Relaxed structures: R-3m RbLuS2(10-14) on Pnma CsPbBr3(010)

2 cells of RbLuS2(10-14) on 1 of CsPbBr3(010), with [1-210] along [001]; the film is strained by +0.5% and −4.9% in the plane and +1.4% along its normal. The learned potential PET-MAD placed the film on the substrate, for up to three pairs of terminations. DFT then relaxed up to 6 Å on each side of the interface, with the rest of the substrate held and the rest of the film rigid, and the same atoms of each slab alone.

The interface (24 Br, 8 Cs, 14 Lu, 8 Pb, 14 Rb and 28 S atoms), relaxed in r2SCAN+rVV10:
96
Lattice="7.9385 0 0 0 8.429 0 0 0 56" pbc="T T F"
Br 0.334 0.029 6.964
Br 3.622 4.257 6.968
Cs 7.91 3.66 7.251
Cs 4.011 7.874 7.251
Br 5.485 1.664 9.57
Br 6.424 5.88 9.573
Pb 3.96 4.213 9.891
Pb 0.011 8.424 9.887
Br 1.503 2.573 10.36
Br 2.468 6.785 10.36
Cs 3.791 0.582 12.922
Br 4.482 4.184 12.922
Cs 0.179 4.796 12.922
Br 7.426 8.398 12.922
Br 1.507 2.561 15.453
Br 2.463 6.776 15.453
Pb 0 0 15.862
Pb 3.969 4.215 15.862
Br 5.476 1.653 16.27
Br 6.432 5.868 16.27
Br 0.513 0.031 18.801
Cs 7.76 3.633 18.801
Br 3.457 4.245 18.801
Cs 4.148 7.847 18.801
Br 5.476 1.653 21.332
Br 6.432 5.868 21.332
Pb 0 0 21.74
Pb 3.969 4.215 21.74
Br 1.507 2.561 22.148
Br 2.463 6.776 22.148
Br 4.441 4.288 24.623
Cs 0.122 4.765 24.64
Cs 3.75 0.565 24.675
Br 7.627 8.377 24.824
Br 1.588 2.608 27.081
Pb 7.883 0.201 27.74
Br 5.321 1.68 27.683
Pb 4.011 4.36 27.731
Br 6.408 6.107 27.878
Br 2.425 6.934 27.938
Rb 2.388 1.875 30.32
S 4.25 4.455 30.463
S 0.383 4.457 30.606
Rb 6.266 2.026 30.824
Lu 6.332 6.133 30.842
Lu 2.269 6.209 30.846
S 0.289 8.005 30.945
S 4.342 7.913 31.065
S 2.301 6.114 33.469
S 6.294 6.077 33.473
Rb 0.356 3.637 33.732
Rb 4.266 3.63 33.704
Lu 0.324 7.88 33.733
Lu 4.3 7.862 33.701
S 2.309 1.193 33.982
S 6.284 1.204 34.014
S 0.328 7.686 36.399
S 4.297 7.686 36.399
Lu 2.311 1.053 36.682
Lu 6.28 1.053 36.682
Rb 2.313 5.267 36.683
Rb 6.282 5.267 36.683
S 0.326 2.849 36.969
S 4.295 2.849 36.969
S 2.313 0.93 39.371
S 6.282 0.93 39.371
Lu 0.327 2.726 39.654
Lu 4.296 2.726 39.654
Rb 0.328 6.94 39.656
Rb 4.298 6.94 39.656
S 2.311 4.522 39.942
S 6.28 4.522 39.942
S 0.328 2.603 42.344
S 4.297 2.603 42.344
Rb 2.313 0.184 42.629
Rb 6.282 0.184 42.629
Lu 2.311 4.399 42.627
Lu 6.28 4.399 42.627
S 0.326 6.195 42.915
S 4.295 6.195 42.915
S 2.312 4.255 45.338
S 6.282 4.255 45.338
Lu 0.326 6.002 45.6
Lu 4.295 6.002 45.6
Rb 0.329 1.862 45.668
Rb 4.299 1.862 45.668
S 2.31 7.829 45.76
S 6.279 7.829 45.76
S 0.328 5.991 48.302
S 4.297 5.991 48.302
Lu 2.31 7.832 48.328
Lu 6.279 7.832 48.328
S 0.325 1.03 48.856
S 4.294 1.03 48.856
Rb 2.315 3.562 49.003
Rb 6.284 3.562 49.003

The strained slab of R-3m RbLuS2(10-14) alone (14 Lu, 14 Rb and 28 S atoms), relaxed in r2SCAN+rVV10:
56
Lattice="7.9385 0 0 0 8.429 0 0 0 32" pbc="T T F"
Rb 2.307 1.901 6.628
Rb 6.276 1.905 6.705
S 0.323 4.445 6.819
S 4.291 4.446 6.816
Lu 2.307 6.073 7.353
Lu 6.277 6.075 7.351
S 0.324 7.894 7.376
S 4.29 7.894 7.376
S 2.307 6.057 9.907
S 6.276 6.056 9.905
Rb 0.325 3.577 10.031
Rb 4.289 3.576 10.027
Lu 0.323 7.87 10.082
Lu 4.291 7.87 10.082
S 2.307 1.174 10.34
S 6.276 1.175 10.339
S 0.323 7.674 12.76
S 4.292 7.674 12.76
Lu 2.306 1.042 13.043
Lu 6.275 1.042 13.043
Rb 2.308 5.256 13.044
Rb 6.277 5.256 13.044
S 0.321 2.837 13.331
S 4.29 2.837 13.331
S 2.308 0.918 15.733
S 6.277 0.918 15.733
Lu 0.322 2.715 16.016
Lu 4.291 2.715 16.016
Rb 0.323 6.929 16.017
Rb 4.292 6.929 16.017
S 2.305 4.51 16.303
S 6.275 4.51 16.303
S 0.323 2.591 18.705
S 4.292 2.591 18.705
Rb 2.308 0.173 18.99
Rb 6.277 0.173 18.99
Lu 2.306 4.388 18.988
Lu 6.275 4.388 18.988
S 0.321 6.183 19.276
S 4.29 6.183 19.276
S 2.307 4.243 21.7
S 6.276 4.243 21.7
Rb 0.324 1.851 22.029
Rb 4.293 1.851 22.029
Lu 0.321 5.991 21.961
Lu 4.29 5.991 21.961
S 2.305 7.817 22.122
S 6.274 7.817 22.122
S 0.323 5.98 24.664
S 4.292 5.98 24.664
Lu 2.305 7.821 24.689
Lu 6.274 7.821 24.689
S 0.32 1.019 25.218
S 4.289 1.019 25.218
Rb 2.309 3.551 25.365
Rb 6.279 3.551 25.365

The interface (24 Br, 8 Cs, 14 Lu, 8 Pb, 14 Rb and 28 S atoms), relaxed in r2SCAN+rVV10:
96
Lattice="7.9385 0 0 0 8.429 0 0 0 56" pbc="T T F"
Br 1.505 2.503 6.906
Br 2.477 6.724 6.906
Pb 3.928 4.142 7.129
Pb 0.044 8.354 7.129
Br 5.606 1.722 7.687
Br 6.309 5.936 7.694
Br 0.515 0.004 9.955
Cs 7.768 3.653 10.005
Br 3.457 4.221 9.959
Cs 4.153 7.87 10.004
Br 5.476 1.653 12.551
Br 6.432 5.868 12.551
Pb 0 0 12.959
Pb 3.969 4.215 12.959
Br 1.507 2.561 13.368
Br 2.463 6.776 13.368
Cs 3.791 0.582 15.899
Br 4.482 4.184 15.899
Cs 0.179 4.796 15.899
Br 7.426 8.398 15.899
Br 1.507 2.561 18.43
Br 2.463 6.776 18.43
Pb 0 0 18.838
Pb 3.969 4.215 18.838
Br 5.476 1.653 19.246
Br 6.432 5.868 19.246
Br 0.513 0.031 21.777
Cs 7.76 3.633 21.777
Br 3.457 4.245 21.777
Cs 4.148 7.847 21.777
Br 6.368 5.835 24.204
Br 5.506 1.763 24.25
Pb 7.841 8.368 24.732
Pb 3.914 4.28 24.755
Br 1.491 2.522 25.019
Br 2.411 6.782 25.132
Cs 3.792 0.877 27.29
Cs 7.824 4.482 27.465
Br 7.15 7.984 27.524
Br 4.296 4.373 27.896
S 2.594 1.798 30.473
S 6.559 1.862 30.462
Rb 4.659 7.616 30.474
Rb 0.601 7.738 30.544
Lu 4.569 3.516 30.861
Lu 0.619 3.41 31.134
S 2.53 5.27 31.114
S 6.632 5.254 31.095
S 4.577 3.419 33.505
Rb 2.623 0.925 33.722
Rb 6.538 0.932 33.706
S 0.613 3.378 33.661
Lu 2.606 5.205 33.786
Lu 6.555 5.199 33.785
S 4.585 6.945 34.042
S 0.607 6.949 34.058
S 2.596 5.013 36.462
S 6.565 5.013 36.462
Rb 0.612 2.594 36.747
Rb 4.581 2.594 36.747
Lu 0.61 6.809 36.745
Lu 4.579 6.809 36.745
S 2.594 0.176 37.033
S 6.563 0.176 37.033
S 0.612 6.686 39.435
S 4.581 6.686 39.435
Lu 2.595 0.053 39.718
Lu 6.564 0.053 39.718
Rb 2.596 4.267 39.72
Rb 6.566 4.267 39.72
S 0.609 1.849 40.006
S 4.578 1.849 40.006
S 2.596 8.358 42.408
S 6.565 8.358 42.408
Lu 0.61 1.726 42.691
Lu 4.579 1.726 42.691
Rb 0.612 5.94 42.692
Rb 4.581 5.94 42.692
S 2.594 3.522 42.978
S 6.563 3.522 42.978
S 0.611 1.581 45.402
S 4.58 1.581 45.402
Lu 2.594 3.329 45.663
Lu 6.563 3.329 45.663
Rb 2.597 7.618 45.732
Rb 6.566 7.618 45.732
S 0.609 5.155 45.824
S 4.578 5.155 45.824
S 2.596 3.318 48.366
S 6.565 3.318 48.366
Lu 0.609 5.159 48.392
Lu 4.578 5.159 48.392
S 2.593 6.786 48.92
S 6.562 6.786 48.92
Rb 0.613 0.889 49.067
Rb 4.583 0.889 49.067
